Relaxed point defects in ZnSnO3 (R3c)

Each is one defect in a periodic cell, named by the atoms that it adds and removes. Nearby atoms may have rearranged, and its site needn't be the most stable one. Unless it was free, the lattice is the bulk crystal's, which may come from another functional.

One interstitial Ni atom (NiO48Sn16Zn16, charge +2, atomic moments summing to 1.9 μB), loosely relaxed in r2SCAN:
81
Lattice="-5.2697 -9.1274 0 -10.5394 0 0 -5.2697 -3.0425 -9.3479" pbc="T T T"
Zn -18.437 -7.634 -9.342
Zn -13.182 -7.617 -9.341
Zn -10.519 -3.053 -9.343
Sn -13.188 -10.655 -8.668
Sn -18.42 -10.649 -8.669
Sn -15.799 -6.119 -8.67
Sn -10.532 -6.098 -8.469
O -14.968 -10.831 -7.678
O -9.699 -10.752 -7.745
O -17.687 -9.017 -7.679
O -14.754 -7.57 -7.679
O -14.981 -4.49 -7.747
O -6.918 -3.046 -7.742
O -12.416 -9.091 -7.607
O -9.453 -7.559 -7.628
O -12.338 -6.3 -7.628
O -6.995 -6.228 -7.604
O -9.806 -4.432 -7.627
O -12.186 -2.969 -7.603
Zn -15.804 -9.138 -7.052
Zn -10.525 -9.096 -7.033
Zn -13.133 -4.606 -7.035
Zn -7.939 -4.588 -7.033
Sn -5.261 -3.055 -6.597
Sn -13.188 -7.639 -6.286
Sn -7.87 -7.626 -6.287
Sn -10.54 -3.027 -6.286
O -16.549 -10.542 -5.319
O -14.22 -9.085 -5.324
O -8.947 -9.099 -5.329
O -16.641 -7.794 -5.321
O -11.373 -7.807 -5.346
O -13.927 -5.97 -5.331
O -8.633 -5.973 -5.346
O -11.59 -4.518 -5.344
O -8.723 -3.222 -5.33
O -11.249 -10.7 -5.249
O -6.187 -4.417 -5.246
O -14.161 -3.174 -5.245
Zn -18.411 -10.648 -4.72
Zn -13.191 -10.64 -4.724
Zn -15.807 -6.126 -4.72
Zn -10.531 -6.1 -4.682
Ni -5.264 -3.053 -4.054
Sn -15.802 -9.14 -3.96
Sn -10.528 -9.109 -3.96
Sn -13.143 -4.596 -3.962
Sn -7.927 -4.588 -3.961
O -12.314 -9.324 -3.006
O -7.069 -9.316 -3.007
O -15.053 -7.483 -3.009
O -9.766 -7.491 -3.006
O -12.125 -6.065 -3.006
O -6.846 -6.027 -3.005
O -9.708 -4.735 -3.006
O -4.421 -4.623 -2.958
O -7.042 -2.997 -2.96
O -12.438 -2.941 -3.006
O -9.473 -1.49 -3.01
O -4.323 -1.541 -2.958
Zn -13.168 -7.631 -2.356
Zn -7.889 -7.612 -2.36
Zn -10.544 -3.049 -2.362
Zn -5.256 -3.06 -1.775
Sn -10.534 -6.098 -1.628
Sn -5.265 -6.095 -1.636
Sn -7.891 -1.537 -1.638
Sn -2.63 -1.538 -1.637
O -13.906 -9.013 -0.697
O -8.665 -9.035 -0.689
O -11.556 -7.58 -0.662
O -6.323 -7.564 -0.694
O -8.739 -6.251 -0.666
O -14.007 -6.249 -0.689
O -11.302 -4.473 -0.663
O -8.925 -3.016 -0.691
O -11.366 -1.719 -0.697
O -5.985 -4.513 -0.533
O -3.64 -2.952 -0.53
O -6.162 -1.707 -0.532
Zn -15.802 -9.139 -0.262

One interstitial Ni atom (NiO48Sn16Zn16, charge +4), loosely relaxed in r2SCAN:
81
Lattice="-5.2697 -9.1274 0 -10.5394 0 0 -5.2697 -3.0425 -9.3479" pbc="T T T"
Zn -15.798 -12.156 -9.343
Zn -18.438 -7.626 -9.337
Zn -13.196 -7.611 -9.336
Sn -13.209 -10.652 -8.675
Sn -18.428 -10.623 -8.673
Sn -15.793 -6.117 -8.674
Sn -10.538 -6.086 -8.454
O -9.713 -10.704 -7.753
O -14.954 -4.488 -7.76
O -6.95 -3.061 -7.755
O -14.99 -10.831 -7.694
O -17.693 -8.988 -7.694
O -14.747 -7.57 -7.693
O -12.421 -9.134 -7.561
O -9.431 -7.528 -7.634
O -12.34 -6.325 -7.633
O -6.958 -6.187 -7.554
O -9.841 -4.405 -7.635
O -12.243 -2.934 -7.552
Zn -15.81 -9.13 -7.069
Zn -10.522 -9.038 -7.081
Zn -13.109 -4.63 -7.081
Zn -7.99 -4.59 -7.073
Sn -5.268 -3.043 -6.689
Sn -13.203 -7.637 -6.284
Sn -7.865 -7.619 -6.284
Sn -10.55 -3.008 -6.285
O -11.375 -7.817 -5.361
O -8.625 -5.952 -5.357
O -11.612 -4.503 -5.356
O -16.546 -10.528 -5.313
O -14.23 -9.072 -5.313
O -8.976 -9.104 -5.333
O -16.646 -7.792 -5.316
O -13.934 -5.931 -5.338
O -8.707 -3.228 -5.334
O -6.076 -4.318 -5.153
O -3.764 -3.106 -5.149
O -5.969 -1.709 -5.15
Zn -18.389 -10.608 -4.71
Zn -13.24 -10.628 -4.703
Zn -15.8 -6.153 -4.704
Zn -10.538 -6.091 -4.68
Ni -5.27 -3.045 -4.057
Sn -15.809 -9.129 -3.953
Sn -10.537 -9.07 -3.954
Sn -13.121 -4.599 -3.956
Sn -7.957 -4.596 -3.953
O -12.324 -9.327 -3.024
O -7.1 -9.328 -3.018
O -9.771 -7.472 -3.009
O -15.067 -7.441 -3.018
O -12.126 -6.064 -3.009
O -6.842 -6.016 -3.024
O -9.724 -4.726 -3.008
O -4.468 -4.486 -3.024
O -6.917 -3.02 -3.019
O -12.453 -2.921 -3.028
O -4.424 -1.631 -3.016
O -9.451 -1.489 -3.018
Zn -13.179 -7.618 -2.357
Zn -7.899 -7.608 -2.358
Zn -10.547 -3.04 -2.357
Zn -5.273 -3.049 -1.713
Sn -10.541 -6.087 -1.616
Sn -5.302 -6.092 -1.617
Sn -2.618 -1.55 -1.622
Sn -7.892 -1.496 -1.617
O -13.921 -8.974 -0.708
O -8.688 -9.046 -0.725
O -11.576 -7.571 -0.671
O -6.352 -7.573 -0.708
O -14.025 -6.215 -0.722
O -8.739 -6.247 -0.673
O -11.309 -4.452 -0.67
O -8.908 -3.009 -0.725
O -11.352 -1.722 -0.709
O -5.994 -4.515 -0.519
O -3.639 -2.938 -0.521
O -6.18 -1.686 -0.517
Zn -15.813 -9.134 -0.345

One interstitial Ni atom (NiO48Sn16Zn16), loosely relaxed in r2SCAN:
81
Lattice="-5.2697 -9.1274 0 -10.5394 0 0 -5.2697 -3.0425 -9.3479" pbc="T T T"
Zn -15.817 -12.16 -9.331
Sn -18.453 -10.648 -8.638
Sn -13.187 -10.638 -8.64
Sn -15.831 -6.094 -8.618
Sn -10.551 -6.085 -8.59
O -9.692 -10.797 -7.66
O -17.717 -9.022 -7.666
O -12.426 -9.012 -7.675
O -9.532 -7.569 -7.656
O -12.342 -6.252 -7.661
O -7.087 -6.268 -7.664
O -15.054 -4.455 -7.668
O -12.124 -2.991 -7.681
O -6.861 -2.963 -7.689
O -14.96 -10.814 -7.645
O -14.813 -7.539 -7.597
O -9.794 -4.45 -7.642
Zn -7.914 -4.544 -7.087
Zn -15.837 -9.146 -7.021
Zn -10.556 -9.138 -7.003
Zn -13.169 -4.561 -7.03
Sn -13.157 -7.64 -6.309
Sn -7.949 -7.616 -6.31
Sn -10.541 -3.044 -6.286
Sn -5.239 -3.017 -6.324
O -6.48 -4.584 -5.554
O -16.706 -7.874 -5.351
O -13.893 -3.186 -5.396
O -16.555 -10.553 -5.317
O -11.31 -10.517 -5.341
O -14.208 -9.075 -5.294
O -8.956 -9.079 -5.309
O -11.385 -7.789 -5.325
O -13.848 -5.996 -5.331
O -8.702 -6.028 -5.288
O -11.538 -4.53 -5.318
O -8.782 -3.208 -5.283
Zn -15.715 -6.337 -4.903
Zn -7.897 -10.623 -4.671
Zn -10.564 -6.119 -4.654
Zn -7.907 -1.543 -4.653
Ni -5.407 -4.266 -4.127
Sn -10.558 -9.131 -3.952
Sn -13.12 -4.547 -3.975
Sn -15.818 -9.164 -3.945
Sn -7.97 -4.607 -3.94
O -12.344 -9.285 -2.967
O -7.063 -9.299 -2.976
O -15.084 -7.468 -3.032
O -9.819 -7.506 -2.962
O -12.144 -6.037 -2.982
O -9.731 -4.734 -2.954
O -12.407 -2.914 -2.977
O -7.228 -2.906 -2.957
O -4.241 -1.448 -2.963
O -6.956 -6.054 -2.889
O -9.541 -1.462 -2.941
O -4.236 -4.599 -2.736
Zn -13.202 -7.596 -2.353
Zn -7.946 -7.646 -2.326
Zn -10.546 -3.052 -2.304
Zn -5.331 -2.904 -2.15
Sn -10.562 -6.093 -1.604
Sn -5.298 -6.082 -1.63
Sn -7.948 -1.501 -1.598
Sn -2.635 -1.522 -1.615
O -8.67 -9.01 -0.651
O -14.044 -6.264 -0.652
O -13.961 -9.006 -0.643
O -11.593 -7.56 -0.643
O -6.311 -7.548 -0.637
O -8.795 -6.23 -0.6
O -11.319 -4.459 -0.638
O -6.026 -4.439 -0.633
O -8.963 -2.989 -0.621
O -3.672 -2.931 -0.57
O -11.403 -1.689 -0.625
O -6.145 -1.679 -0.618
Zn -5.3 -9.127 -0.004
Zn -7.908 -4.554 -0.024
Zn -2.672 -4.567 -0.03

One interstitial Ni atom (NiO48Sn16Zn16, charge +1, atomic moments summing to 1 μB), loosely relaxed in r2SCAN:
81
Lattice="-5.2697 -9.1274 0 -10.5394 0 0 -5.2697 -3.0425 -9.3479" pbc="T T T"
Zn -10.538 -3.057 -9.333
Sn -13.218 -10.631 -8.664
Sn -18.439 -10.66 -8.638
Sn -15.83 -6.099 -8.629
Sn -10.557 -6.085 -8.557
O -14.997 -10.807 -7.665
O -9.715 -10.776 -7.712
O -17.714 -9.023 -7.671
O -12.448 -9.025 -7.676
O -15.064 -4.457 -7.665
O -6.913 -2.991 -7.745
O -9.525 -7.566 -7.644
O -14.805 -7.544 -7.621
O -12.35 -6.273 -7.64
O -7.067 -6.259 -7.641
O -9.827 -4.433 -7.633
O -12.213 -2.996 -7.595
Zn -7.94 -4.569 -7.081
Zn -15.843 -9.132 -7.028
Zn -10.574 -9.117 -7.003
Zn -13.205 -4.609 -6.993
Sn -5.32 -2.982 -6.455
Sn -13.184 -7.645 -6.296
Sn -7.937 -7.635 -6.309
Sn -10.573 -3.026 -6.291
O -6.427 -4.478 -5.457
O -11.309 -10.539 -5.36
O -16.612 -10.567 -5.296
O -14.236 -9.09 -5.31
O -8.952 -9.109 -5.318
O -16.701 -7.86 -5.344
O -11.393 -7.804 -5.332
O -13.888 -5.998 -5.297
O -8.684 -6.004 -5.323
O -11.58 -4.529 -5.325
O -8.793 -3.189 -5.319
O -14.184 -3.261 -5.198
Zn -15.775 -6.297 -4.818
Zn -10.55 -6.136 -4.687
Zn -7.903 -1.526 -4.679
Zn -2.677 -1.557 -4.637
Ni -5.197 -4.113 -4.087
Sn -10.541 -9.136 -3.955
Sn -8.013 -4.564 -3.979
Sn -15.828 -9.173 -3.949
Sn -13.069 -4.601 -3.914
O -12.331 -9.321 -2.989
O -7.059 -9.269 -2.958
O -15.08 -7.479 -3.019
O -9.769 -7.497 -2.993
O -12.111 -6.108 -2.985
O -6.809 -5.945 -3.032
O -9.75 -4.733 -2.977
O -7.164 -2.967 -2.975
O -12.411 -2.904 -2.992
O -9.513 -1.483 -2.973
O -4.243 -1.445 -2.943
O -4.142 -4.617 -2.634
Zn -7.88 -7.56 -2.369
Zn -13.2 -7.643 -2.342
Zn -10.553 -3.045 -2.298
Zn -5.291 -2.897 -2.056
Sn -10.549 -6.113 -1.608
Sn -5.252 -6.078 -1.602
Sn -7.932 -1.532 -1.62
Sn -2.633 -1.499 -1.607
O -13.94 -9.015 -0.672
O -6.338 -7.535 -0.69
O -8.748 -6.223 -0.67
O -11.316 -4.469 -0.651
O -11.384 -1.695 -0.651
O -8.68 -9.006 -0.65
O -11.571 -7.584 -0.635
O -14.014 -6.279 -0.634
O -6.008 -4.443 -0.62
O -8.957 -2.996 -0.634
O -6.165 -1.688 -0.59
O -3.664 -2.904 -0.535
Zn -15.831 -9.115 -0.112
Zn -2.669 -4.561 -0.029
Zn -7.898 -4.549 -0.011

One interstitial Ni atom (NiO48Sn16Zn16, charge +3, atomic moments summing to 1 μB), loosely relaxed in r2SCAN:
81
Lattice="-5.2697 -9.1274 0 -10.5394 0 0 -5.2697 -3.0425 -9.3479" pbc="T T T"
Zn -18.447 -7.629 -9.347
Zn -13.195 -7.618 -9.336
Zn -10.525 -3.041 -9.341
Sn -13.188 -10.666 -8.671
Sn -18.421 -10.639 -8.675
Sn -15.798 -6.125 -8.666
Sn -10.534 -6.088 -8.458
O -14.96 -4.499 -7.757
O -14.967 -10.837 -7.69
O -9.701 -10.72 -7.749
O -17.691 -9.002 -7.687
O -14.749 -7.582 -7.682
O -6.909 -3.054 -7.73
O -12.41 -9.132 -7.571
O -9.432 -7.535 -7.631
O -12.336 -6.321 -7.626
O -6.966 -6.198 -7.558
O -9.807 -4.421 -7.631
O -12.191 -2.955 -7.6
Zn -15.806 -9.145 -7.065
Zn -10.512 -9.057 -7.069
Zn -13.111 -4.615 -7.061
Zn -7.956 -4.581 -7.043
Sn -5.224 -3.055 -6.635
Sn -13.191 -7.649 -6.283
Sn -7.863 -7.62 -6.281
Sn -10.533 -3.024 -6.288
O -11.365 -7.831 -5.357
O -11.574 -4.527 -5.361
O -16.531 -10.531 -5.333
O -14.212 -9.088 -5.305
O -8.962 -9.105 -5.336
O -16.638 -7.795 -5.317
O -13.927 -5.97 -5.33
O -8.609 -5.957 -5.338
O -14.144 -3.16 -5.27
O -8.702 -3.23 -5.331
O -6.09 -4.336 -5.141
O -5.946 -1.702 -5.141
Zn -18.388 -10.64 -4.758
Zn -13.21 -10.645 -4.684
Zn -15.797 -6.146 -4.707
Zn -10.521 -6.107 -4.68
Ni -5.225 -3.061 -4.05
Sn -15.808 -9.137 -3.956
Sn -10.527 -9.096 -3.953
Sn -13.12 -4.593 -3.988
Sn -7.943 -4.581 -3.931
O -12.316 -9.331 -3.013
O -7.096 -9.331 -3.024
O -15.062 -7.457 -3.015
O -9.766 -7.49 -3.006
O -12.128 -6.063 -3.013
O -6.841 -6.022 -3.01
O -9.725 -4.737 -3.002
O -4.446 -4.524 -3.013
O -12.438 -2.939 -3.023
O -4.382 -1.626 -3.008
O -9.479 -1.483 -3.003
O -7.05 -3.006 -2.928
Zn -13.172 -7.627 -2.366
Zn -7.89 -7.616 -2.356
Zn -10.549 -3.048 -2.353
Zn -5.321 -3.055 -1.739
Sn -10.54 -6.096 -1.623
Sn -5.285 -6.096 -1.626
Sn -2.63 -1.56 -1.644
Sn -7.905 -1.528 -1.622
O -8.676 -9.055 -0.711
O -13.918 -8.995 -0.704
O -11.569 -7.577 -0.672
O -6.335 -7.578 -0.705
O -8.739 -6.257 -0.667
O -14.018 -6.232 -0.712
O -11.312 -4.47 -0.658
O -8.933 -3.018 -0.69
O -11.374 -1.732 -0.699
O -5.991 -4.527 -0.514
O -3.658 -2.953 -0.541
O -6.181 -1.695 -0.51
Zn -15.813 -9.153 -0.312
